Relaxed point defects in HfZr2Se6 (P-3m1)

Each is one defect in a periodic cell, named by the atoms that it adds and removes. Nearby atoms may have rearranged, and its site needn't be the most stable one. Unless it was free, the lattice is the bulk crystal's, which may come from another functional.

Hf in place of one Se atom (Hf8Se41Zr14, charge +2), loosely relaxed in r2SCAN+rVV10:
63
Lattice="7.5515 6.5398 0 9.4394 -3.2699 0 3.7758 0 -18.5737" pbc="T T T"
Se 9.444 -1.092 -17.021
Se 13.219 -1.091 -17.023
Se 7.556 2.178 -17.019
Se 11.333 2.178 -17.02
Se 15.108 2.179 -17.02
Se 18.883 2.178 -17.021
Se 13.221 5.449 -17.021
Se 13.237 1.094 -13.953
Se 11.353 -2.166 -13.924
Se 5.685 1.11 -13.93
Se 9.418 1.14 -13.943
Se 17.042 1.087 -13.949
Se 11.315 4.352 -13.931
Se 15.098 4.383 -13.932
Zr 3.798 -0.052 -12.452
Zr 11.264 0.064 -12.482
Zr 15.185 0.061 -12.466
Zr 13.247 3.241 -12.358
Zr 16.987 3.3 -12.378
Zr 7.522 0.003 -12.33
Zr 9.46 3.27 -12.288
Se 5.649 -1.056 -10.773
Se 9.517 -1.102 -10.801
Se 11.347 2.117 -10.766
Se 15.091 2.143 -10.777
Se 7.487 2.213 -10.764
Se 9.489 5.52 -10.795
Hf 13.235 -1.086 -9.169
Se 11.349 -2.17 -7.904
Se 5.659 1.023 -7.907
Se 13.163 1.102 -7.897
Se 9.428 1.084 -7.807
Se 15.106 4.322 -7.826
Se 7.531 4.362 -7.822
Se 11.293 4.369 -7.796
Zr 5.662 3.22 -6.252
Zr 7.591 -0.001 -6.229
Zr 16.833 3.183 -6.16
Zr 9.385 3.25 -6.214
Zr 13.197 3.316 -6.239
Zr 3.752 -0.106 -6.116
Zr 11.272 0.022 -6.123
Se 3.789 2.182 -4.671
Se 11.365 2.18 -4.652
Se 5.697 -1.081 -4.641
Se 9.437 -1.11 -4.646
Se 7.551 2.166 -4.624
Se 15.085 2.155 -4.612
Se 9.404 5.461 -4.637
Se 7.561 -2.17 -1.548
Se 1.898 1.1 -1.546
Se 5.673 1.1 -1.547
Se 9.45 1.1 -1.549
Se 13.226 1.098 -1.545
Se 7.561 4.369 -1.545
Se 11.336 4.369 -1.549
Hf 0.007 0.002 0.001
Hf 3.783 0.004 0
Hf 7.556 0.004 0
Hf 11.331 0.003 0.001
Hf 5.669 3.272 -0.001
Hf 9.444 3.272 0.001
Hf 13.22 3.272 0

Hf in place of one Se atom (Hf8Se41Zr14, charge +4), relaxed in r2SCAN+rVV10:
63
Lattice="7.5515 6.5398 0 9.4394 -3.2699 0 3.7758 0 -18.5737" pbc="T T T"
Hf 7.511 0.004 -18.514
Hf 15.085 0.078 -18.498
Hf 9.482 3.286 -18.505
Se 13.236 -1.101 -17.056
Se 9.449 -0.996 -17.055
Se 11.319 2.163 -17.068
Se 15.14 2.23 -17.056
Se 18.815 2.211 -17.063
Se 13.173 5.522 -17.064
Se 7.543 2.211 -17.042
Se 11.332 -2.173 -14.024
Se 5.67 1.097 -14.018
Se 9.444 1.096 -14.018
Se 13.219 1.095 -14.024
Se 16.999 1.097 -14.018
Se 11.33 4.366 -14.023
Se 15.108 4.369 -14.022
Zr 3.78 -0.001 -12.431
Zr 7.556 0.001 -12.433
Zr 11.325 0.001 -12.429
Zr 15.106 -0.001 -12.435
Zr 9.438 3.267 -12.434
Zr 13.217 3.268 -12.434
Zr 16.992 3.269 -12.433
Se 5.66 -1.099 -10.86
Se 9.435 -1.098 -10.856
Se 13.211 -1.095 -10.864
Se 7.547 2.173 -10.855
Se 11.324 2.177 -10.859
Se 15.099 2.174 -10.86
Se 9.435 5.444 -10.858
Se 11.348 -2.233 -7.751
Se 5.681 1.05 -7.758
Se 9.412 1.099 -7.764
Se 13.23 1.057 -7.789
Se 7.616 4.307 -7.762
Se 11.308 4.289 -7.75
Se 15.105 4.324 -7.747
Zr 3.795 -0.119 -6.281
Zr 11.262 0.009 -6.329
Zr 5.741 3.28 -6.316
Zr 7.517 -0.045 -6.164
Zr 13.254 3.192 -6.186
Zr 16.993 3.256 -6.195
Zr 9.46 3.216 -6.096
Se 5.644 -1.097 -4.585
Se 9.526 -1.148 -4.611
Se 11.365 2.03 -4.57
Se 15.076 2.065 -4.582
Se 7.469 2.163 -4.58
Se 9.492 5.47 -4.595
Hf 3.759 2.284 -3.101
Se 1.923 1.165 -1.691
Se 5.608 1.166 -1.692
Se 7.545 -2.138 -1.6
Se 9.459 1.125 -1.568
Se 13.209 1.122 -1.636
Se 7.529 4.388 -1.564
Se 11.319 4.429 -1.582
Hf 7.675 -0.015 -0.015
Hf 16.874 3.22 -0.005
Hf 9.44 3.307 -0.031
Hf 13.177 3.454 -0.007

Hf in place of one Se atom (Hf8Se41Zr14, charge +6), relaxed in r2SCAN+rVV10:
63
Lattice="7.5515 6.5398 0 9.4394 -3.2699 0 3.7758 0 -18.5737" pbc="T T T"
Hf 7.499 0.049 -18.471
Hf 11.462 0.026 -18.544
Hf 9.481 3.33 -18.45
Hf 20.631 3.254 -18.533
Hf 16.942 3.526 -18.526
Hf 15.074 0.14 -18.435
Se 13.233 -1.057 -17.011
Se 9.44 -0.93 -17.01
Se 11.318 2.214 -17.034
Se 7.535 2.255 -17.004
Se 15.128 2.289 -17.011
Se 18.8 2.253 -17.019
Se 13.165 5.57 -17.03
Se 11.296 -2.216 -14.007
Se 5.634 1.058 -13.999
Se 9.408 1.057 -14.001
Se 13.185 1.055 -14.008
Se 16.962 1.057 -14.002
Se 11.296 4.327 -14.006
Se 15.073 4.33 -14.001
Zr 3.756 -0.037 -12.412
Zr 7.528 -0.035 -12.411
Zr 11.299 -0.038 -12.416
Zr 15.078 -0.038 -12.412
Zr 9.413 3.232 -12.42
Zr 13.191 3.23 -12.414
Zr 16.967 3.232 -12.414
Se 5.633 -1.138 -10.83
Se 9.408 -1.138 -10.83
Se 13.181 -1.136 -10.837
Se 7.519 2.138 -10.826
Se 11.294 2.134 -10.837
Se 15.071 2.135 -10.829
Se 9.411 5.401 -10.826
Se 9.418 1.111 -7.858
Se 11.397 -2.229 -7.818
Se 13.272 1.012 -7.843
Se 5.699 1.053 -7.831
Se 11.352 4.208 -7.843
Se 7.704 4.314 -7.843
Se 15.15 4.303 -7.8
Zr 3.829 -0.236 -6.422
Zr 11.225 0.039 -6.444
Zr 5.864 3.3 -6.424
Zr 7.507 -0.056 -6.234
Zr 13.322 3.135 -6.234
Zr 17.058 3.29 -6.241
Zr 9.492 3.197 -6.114
Se 5.652 -1.125 -4.675
Se 9.561 -1.121 -4.68
Se 9.572 5.465 -4.666
Se 11.407 1.978 -4.626
Se 15.14 2.03 -4.647
Se 7.491 2.156 -4.644
Hf 3.729 2.361 -2.934
Se 1.892 1.211 -1.653
Se 5.605 1.219 -1.677
Se 7.537 -2.087 -1.558
Se 13.2 1.204 -1.585
Se 11.322 4.486 -1.55
Se 9.459 1.169 -1.531
Se 7.516 4.436 -1.528
Hf 9.438 3.358 -0.009

Hf in place of one Se atom (Hf8Se41Zr14, charge +3, atomic moments summing to 0.6 μB), relaxed in r2SCAN+rVV10:
63
Lattice="7.5515 6.5398 0 9.4394 -3.2699 0 3.7758 0 -18.5737" pbc="T T T"
Hf 20.624 3.223 -18.571
Hf 7.515 -0.019 -18.529
Hf 15.064 0.082 -18.521
Se 13.222 -1.079 -17.079
Se 9.457 -1 -17.069
Se 7.549 2.224 -17.083
Se 11.322 2.193 -17.07
Se 15.136 2.232 -17.071
Se 18.837 2.206 -17.052
Se 13.173 5.521 -17.074
Se 11.334 -2.171 -14.006
Se 5.671 1.099 -14.004
Se 9.447 1.097 -14.004
Se 13.222 1.095 -14.006
Se 17 1.098 -14.004
Se 11.333 4.367 -14.005
Se 15.111 4.369 -14.007
Zr 3.781 0 -12.422
Zr 7.555 0.002 -12.424
Zr 11.327 0.001 -12.42
Zr 15.107 0 -12.423
Zr 9.439 3.269 -12.425
Zr 13.218 3.269 -12.425
Zr 16.993 3.27 -12.423
Se 5.663 -1.097 -10.845
Se 9.437 -1.096 -10.842
Se 13.214 -1.095 -10.848
Se 7.55 2.174 -10.84
Se 11.327 2.177 -10.844
Se 15.101 2.176 -10.845
Se 9.438 5.444 -10.843
Se 5.681 1.048 -7.754
Se 13.237 1.048 -7.783
Se 9.418 1.09 -7.762
Se 7.612 4.303 -7.761
Se 11.358 -2.232 -7.745
Se 11.314 4.295 -7.748
Se 15.108 4.322 -7.747
Zr 3.8 -0.119 -6.268
Zr 11.269 0.005 -6.316
Zr 5.743 3.271 -6.301
Zr 7.521 -0.049 -6.159
Zr 13.254 3.188 -6.184
Zr 16.998 3.249 -6.194
Zr 9.461 3.211 -6.101
Se 9.523 -1.151 -4.615
Se 5.652 -1.108 -4.588
Se 11.362 2.04 -4.576
Se 15.083 2.07 -4.588
Se 7.483 2.158 -4.583
Se 9.492 5.461 -4.601
Hf 3.774 2.287 -3.039
Se 5.632 1.125 -1.7
Se 1.921 1.167 -1.701
Se 7.547 -2.153 -1.614
Se 9.439 1.138 -1.592
Se 13.189 1.156 -1.645
Se 7.529 4.403 -1.597
Se 11.308 4.427 -1.594
Hf 7.633 0.015 -0.045
Hf 5.685 3.281 -0.006
Hf 9.417 3.311 -0.044
Hf 13.182 3.425 -0.029

Hf in place of one Se atom (Hf8Se41Zr14, charge +1, atomic moments summing to 0.6 μB), relaxed in r2SCAN+rVV10:
63
Lattice="7.5515 6.5398 0 9.4394 -3.2699 0 3.7758 0 -18.5737" pbc="T T T"
Se 9.444 -1.093 -17.031
Se 13.221 -1.091 -17.033
Se 7.556 2.178 -17.029
Se 11.332 2.18 -17.031
Se 15.109 2.18 -17.029
Se 18.883 2.178 -17.032
Se 13.222 5.449 -17.031
Se 11.341 -2.185 -13.917
Se 5.681 1.094 -13.915
Se 9.431 1.111 -13.949
Se 13.222 1.097 -13.941
Se 17.032 1.082 -13.949
Se 11.294 4.36 -13.934
Se 15.098 4.375 -13.926
Zr 15.188 0.054 -12.451
Zr 3.808 -0.051 -12.409
Zr 11.286 0.061 -12.437
Zr 17.011 3.302 -12.366
Zr 7.555 0.006 -12.339
Zr 13.26 3.246 -12.345
Zr 9.468 3.273 -12.297
Se 5.673 -1.055 -10.76
Se 9.534 -1.097 -10.764
Se 15.102 2.132 -10.759
Se 9.5 5.519 -10.76
Se 11.361 2.13 -10.749
Se 7.502 2.218 -10.748
Hf 13.209 -1.082 -9.21
Se 11.341 -2.167 -7.892
Se 5.637 1.029 -7.919
Se 13.151 1.099 -7.899
Se 9.423 1.086 -7.808
Se 15.094 4.321 -7.827
Se 7.527 4.361 -7.815
Se 11.288 4.369 -7.8
Zr 5.653 3.223 -6.264
Zr 7.58 0.002 -6.243
Zr 16.833 3.191 -6.169
Zr 9.39 3.252 -6.219
Zr 13.188 3.317 -6.245
Zr 3.746 -0.102 -6.128
Zr 11.265 0.022 -6.129
Se 3.783 2.182 -4.673
Se 5.691 -1.076 -4.647
Se 9.428 -1.102 -4.65
Se 7.543 2.169 -4.636
Se 11.364 2.177 -4.646
Se 15.08 2.158 -4.622
Se 9.4 5.461 -4.641
Se 7.561 -2.169 -1.554
Se 1.898 1.1 -1.552
Se 5.673 1.1 -1.555
Se 9.45 1.099 -1.555
Se 13.225 1.098 -1.554
Se 7.561 4.368 -1.551
Se 11.336 4.37 -1.555
Hf 0.008 0.003 -0.003
Hf 3.785 0.006 -0.004
Hf 7.557 0.004 -0.003
Hf 11.334 0.004 -0.003
Hf 5.668 3.272 -0.004
Hf 9.446 3.272 -0.003
Hf 13.222 3.272 -0.004

Hf in place of one Se atom (Hf8Se41Zr14, charge +5, atomic moments summing to 0.5 μB), relaxed in r2SCAN+rVV10:
63
Lattice="7.5515 6.5398 0 9.4394 -3.2699 0 3.7758 0 -18.5737" pbc="T T T"
Hf 13.205 3.368 -18.571
Hf 11.445 0.041 -18.545
Hf 7.498 0.054 -18.47
Hf 9.473 3.342 -18.456
Hf 20.626 3.269 -18.522
Hf 16.94 3.525 -18.521
Hf 15.068 0.145 -18.434
Se 13.224 -1.039 -17.006
Se 9.437 -0.922 -17.006
Se 11.314 2.227 -17.027
Se 7.534 2.267 -17.003
Se 15.124 2.297 -17.005
Se 18.804 2.263 -17.005
Se 13.164 5.581 -17.023
Se 11.307 -2.209 -14.009
Se 5.646 1.066 -14.001
Se 9.419 1.062 -14.002
Se 13.197 1.062 -14.008
Se 16.973 1.064 -14.003
Se 11.307 4.334 -14.009
Se 15.085 4.336 -14.007
Zr 3.759 -0.034 -12.419
Zr 7.531 -0.034 -12.421
Zr 11.301 -0.034 -12.421
Zr 15.081 -0.034 -12.419
Zr 9.415 3.235 -12.428
Zr 13.194 3.236 -12.422
Zr 16.967 3.233 -12.422
Se 13.186 -1.13 -10.85
Se 5.638 -1.133 -10.844
Se 9.414 -1.135 -10.843
Se 7.525 2.138 -10.842
Se 11.301 2.141 -10.849
Se 15.074 2.14 -10.844
Se 9.413 5.408 -10.844
Se 9.413 1.093 -7.856
Se 11.4 -2.245 -7.802
Se 5.693 1.038 -7.821
Se 13.269 0.993 -7.831
Se 11.351 4.191 -7.847
Se 7.702 4.301 -7.845
Se 15.15 4.285 -7.803
Zr 3.831 -0.264 -6.415
Zr 11.215 0.026 -6.435
Zr 5.87 3.29 -6.423
Zr 7.504 -0.074 -6.235
Zr 13.323 3.122 -6.237
Zr 17.055 3.271 -6.241
Zr 9.492 3.182 -6.122
Se 5.653 -1.146 -4.666
Se 9.549 -1.139 -4.675
Se 9.565 5.443 -4.662
Se 11.406 1.969 -4.622
Se 15.138 2.015 -4.639
Se 7.498 2.14 -4.645
Hf 3.726 2.378 -2.922
Se 1.889 1.22 -1.65
Se 5.606 1.223 -1.674
Se 7.533 -2.082 -1.556
Se 13.198 1.225 -1.573
Se 9.451 1.182 -1.529
Se 7.513 4.449 -1.527
Se 11.316 4.492 -1.546

Zr in place of one Se atom (Hf7Se41Zr15, charge +2), loosely relaxed in r2SCAN+rVV10:
63
Lattice="7.5515 6.5398 0 9.4394 -3.2699 0 3.7758 0 -18.5737" pbc="T T T"
Se 9.444 -1.093 -17.032
Se 13.22 -1.093 -17.031
Se 7.557 2.177 -17.033
Se 11.333 2.178 -17.036
Se 15.108 2.179 -17.032
Se 18.883 2.179 -17.032
Se 13.222 5.448 -17.029
Se 11.367 -2.164 -13.951
Se 5.675 1.1 -13.964
Se 13.241 1.087 -13.976
Se 17.047 1.105 -13.952
Se 11.321 4.327 -13.967
Se 9.396 1.163 -13.949
Se 15.096 4.382 -13.936
Zr 3.798 -0.078 -12.495
Zr 15.188 0.047 -12.497
Zr 11.253 0.072 -12.52
Zr 13.239 3.239 -12.368
Zr 16.996 3.313 -12.382
Zr 7.51 0.002 -12.335
Zr 9.462 3.285 -12.291
Se 5.636 -1.057 -10.779
Se 9.525 -1.082 -10.809
Se 11.342 2.105 -10.774
Se 15.099 2.132 -10.798
Se 7.491 2.216 -10.771
Se 9.499 5.538 -10.801
Zr 13.237 -1.082 -9.135
Se 11.33 -2.181 -7.867
Se 5.681 1.002 -7.871
Se 13.159 1.14 -7.865
Se 9.429 1.088 -7.788
Se 15.099 4.312 -7.8
Se 7.537 4.356 -7.804
Se 11.296 4.381 -7.797
Zr 5.648 3.217 -6.265
Zr 7.587 0 -6.205
Zr 9.401 3.258 -6.199
Zr 13.183 3.313 -6.215
Zr 3.752 -0.108 -6.104
Zr 11.278 0.019 -6.115
Zr 16.843 3.184 -6.145
Se 3.791 2.18 -4.658
Se 5.69 -1.075 -4.614
Se 9.447 -1.112 -4.628
Se 7.55 2.177 -4.621
Se 11.361 2.162 -4.619
Se 15.081 2.154 -4.61
Se 9.408 5.459 -4.609
Se 7.562 -2.173 -1.545
Se 1.899 1.1 -1.543
Se 5.674 1.099 -1.541
Se 9.448 1.102 -1.545
Se 13.223 1.098 -1.542
Se 7.563 4.371 -1.543
Se 11.337 4.367 -1.548
Hf 0.01 0.003 -0.002
Hf 3.781 0 -0.005
Hf 7.558 0 -0.003
Hf 11.328 0.002 -0.003
Hf 5.669 3.274 -0.007
Hf 9.446 3.274 -0.003
Hf 13.22 3.272 -0.004

Zr in place of one Se atom (Hf7Se41Zr15, charge +4, atomic moments summing to 1.1 μB), relaxed in r2SCAN+rVV10:
63
Lattice="7.5515 6.5398 0 9.4394 -3.2699 0 3.7758 0 -18.5737" pbc="T T T"
Hf 9.527 3.203 -18.561
Se 9.581 -1.12 -17.103
Se 11.422 2.017 -17.075
Se 15.191 2.056 -17.079
Se 7.558 2.158 -17.083
Se 19.029 2.178 -17.103
Se 13.253 5.398 -17.098
Zr 13.108 -0.974 -15.275
Se 5.6 1.125 -14.07
Se 11.252 -2.128 -14.009
Se 13.133 1.21 -13.979
Se 15.048 4.396 -13.954
Se 9.401 1.148 -13.935
Se 16.919 1.15 -13.941
Se 11.266 4.45 -13.93
Zr 7.571 0.036 -12.364
Zr 9.362 3.323 -12.356
Zr 15.072 0.023 -12.325
Zr 16.802 3.24 -12.293
Zr 13.134 3.435 -12.324
Zr 3.689 -0.011 -12.247
Zr 11.231 0.094 -12.232
Se 9.377 -1.05 -10.774
Se 5.632 -0.983 -10.764
Se 13.167 -1.026 -10.786
Se 7.491 2.213 -10.783
Se 11.302 2.245 -10.767
Se 15.014 2.212 -10.753
Se 9.353 5.53 -10.77
Se 11.313 -2.172 -7.801
Se 5.651 1.096 -7.807
Se 9.427 1.091 -7.809
Se 13.204 1.093 -7.811
Se 7.538 4.363 -7.809
Se 11.316 4.365 -7.806
Se 15.09 4.367 -7.809
Zr 3.762 0.002 -6.231
Zr 7.529 -0.001 -6.227
Zr 11.311 0.002 -6.228
Zr 5.642 3.268 -6.234
Zr 9.42 3.266 -6.231
Zr 13.199 3.262 -6.231
Zr 16.975 3.266 -6.229
Se 5.644 -1.105 -4.653
Se 9.421 -1.099 -4.659
Se 7.531 2.174 -4.655
Se 9.424 5.441 -4.654
Se 3.757 2.172 -4.647
Se 11.307 2.175 -4.65
Se 15.084 2.17 -4.65
Se 5.661 1.103 -1.674
Se 13.391 1.065 -1.658
Se 7.623 4.206 -1.662
Se 7.676 -2.218 -1.583
Se 9.528 0.993 -1.612
Se 1.937 1.065 -1.596
Se 11.404 4.309 -1.603
Hf 7.458 0.051 -0.257
Hf 11.581 0.048 -0.234
Hf 7.646 6.275 -0.231
Hf 3.769 -0.052 -0.06
Hf 9.579 3.136 -0.062
Hf 13.311 3.29 -0.078

Zr in place of one Se atom (Hf7Se41Zr15, charge +3, atomic moments summing to 0.6 μB), loosely relaxed in r2SCAN+rVV10:
63
Lattice="7.5515 6.5398 0 9.4394 -3.2699 0 3.7758 0 -18.5737" pbc="T T T"
Se 9.443 -1.097 -17.038
Se 13.219 -1.093 -17.041
Se 7.558 2.175 -17.035
Se 11.334 2.178 -17.041
Se 15.107 2.175 -17.039
Se 18.884 2.175 -17.039
Se 13.222 5.443 -17.04
Se 11.339 -2.178 -13.977
Se 5.652 1.091 -13.994
Se 9.379 1.143 -13.975
Se 13.21 1.072 -14.004
Se 17.029 1.088 -13.987
Se 11.292 4.317 -13.966
Se 15.078 4.362 -13.965
Zr 3.774 -0.079 -12.514
Zr 15.167 0.039 -12.538
Zr 11.23 0.053 -12.543
Zr 7.486 -0.012 -12.374
Zr 13.233 3.216 -12.392
Zr 16.978 3.299 -12.407
Zr 9.422 3.267 -12.307
Se 5.607 -1.062 -10.802
Se 9.496 -1.102 -10.834
Se 11.322 2.082 -10.798
Se 15.073 2.102 -10.806
Se 7.438 2.198 -10.786
Se 9.476 5.516 -10.819
Zr 13.281 -1.051 -9.19
Se 11.372 -2.154 -7.875
Se 5.697 1.057 -7.839
Se 13.212 1.132 -7.828
Se 15.115 4.348 -7.772
Se 7.55 4.366 -7.759
Se 11.322 4.388 -7.76
Se 9.454 1.098 -7.75
Zr 7.626 -0.009 -6.164
Zr 5.695 3.24 -6.163
Zr 9.427 3.269 -6.168
Zr 13.199 3.35 -6.173
Zr 3.755 -0.074 -6.083
Zr 11.302 0.029 -6.089
Zr 16.876 3.204 -6.139
Se 5.69 -1.06 -4.586
Se 9.463 -1.112 -4.598
Se 3.794 2.188 -4.616
Se 7.558 2.164 -4.584
Se 11.374 2.179 -4.592
Se 15.09 2.173 -4.588
Se 9.417 5.479 -4.587
Se 7.562 -2.173 -1.556
Se 1.9 1.099 -1.554
Se 5.674 1.097 -1.555
Se 9.449 1.096 -1.557
Se 13.227 1.096 -1.555
Se 7.561 4.369 -1.556
Se 11.338 4.369 -1.558
Hf 0.012 0.003 -0.006
Hf 3.785 0.002 -0.008
Hf 7.556 0.001 -0.007
Hf 11.334 0 -0.007
Hf 5.669 3.27 -0.01
Hf 9.448 3.27 -0.01
Hf 13.22 3.269 -0.008

Zr in place of one Se atom (Hf7Se41Zr15, charge +1, atomic moments summing to 0.6 μB), loosely relaxed in r2SCAN+rVV10:
63
Lattice="7.5515 6.5398 0 9.4394 -3.2699 0 3.7758 0 -18.5737" pbc="T T T"
Se 9.445 -1.093 -17.033
Se 13.222 -1.092 -17.035
Se 7.556 2.178 -17.032
Se 11.332 2.178 -17.034
Se 15.11 2.179 -17.031
Se 18.884 2.177 -17.034
Se 13.222 5.448 -17.033
Se 9.43 1.127 -13.954
Se 13.236 1.11 -13.964
Se 17.042 1.089 -13.956
Se 11.344 -2.182 -13.932
Se 5.702 1.103 -13.933
Se 11.301 4.354 -13.945
Se 15.107 4.385 -13.931
Zr 11.296 0.071 -12.471
Zr 15.19 0.06 -12.465
Zr 3.821 -0.047 -12.445
Zr 13.268 3.25 -12.354
Zr 17.008 3.3 -12.37
Zr 7.558 0.009 -12.334
Zr 9.47 3.279 -12.291
Se 9.561 -1.089 -10.779
Se 5.674 -1.048 -10.769
Se 11.371 2.13 -10.761
Se 15.105 2.137 -10.763
Se 7.501 2.224 -10.753
Se 9.522 5.544 -10.772
Zr 13.182 -1.096 -9.218
Se 5.64 1.011 -7.898
Se 13.139 1.113 -7.879
Se 11.305 -2.185 -7.841
Se 9.42 1.077 -7.793
Se 15.09 4.32 -7.82
Se 7.529 4.361 -7.814
Se 11.286 4.364 -7.778
Zr 5.643 3.223 -6.282
Zr 7.56 0.003 -6.229
Zr 9.376 3.246 -6.211
Zr 16.834 3.192 -6.16
Zr 13.199 3.302 -6.23
Zr 3.742 -0.104 -6.112
Zr 11.26 0.021 -6.108
Se 3.788 2.182 -4.667
Se 5.682 -1.086 -4.627
Se 9.415 -1.107 -4.638
Se 15.076 2.145 -4.612
Se 7.528 2.166 -4.63
Se 11.352 2.179 -4.632
Se 9.393 5.448 -4.629
Se 7.562 -2.17 -1.556
Se 1.898 1.099 -1.555
Se 5.674 1.099 -1.556
Se 9.45 1.098 -1.557
Se 13.226 1.098 -1.556
Se 7.563 4.368 -1.553
Se 11.338 4.369 -1.556
Hf 0.009 0.002 -0.005
Hf 3.784 0.005 -0.006
Hf 7.558 0.003 -0.005
Hf 11.334 0.004 -0.005
Hf 5.669 3.272 -0.008
Hf 9.446 3.271 -0.005
Hf 13.223 3.27 -0.006
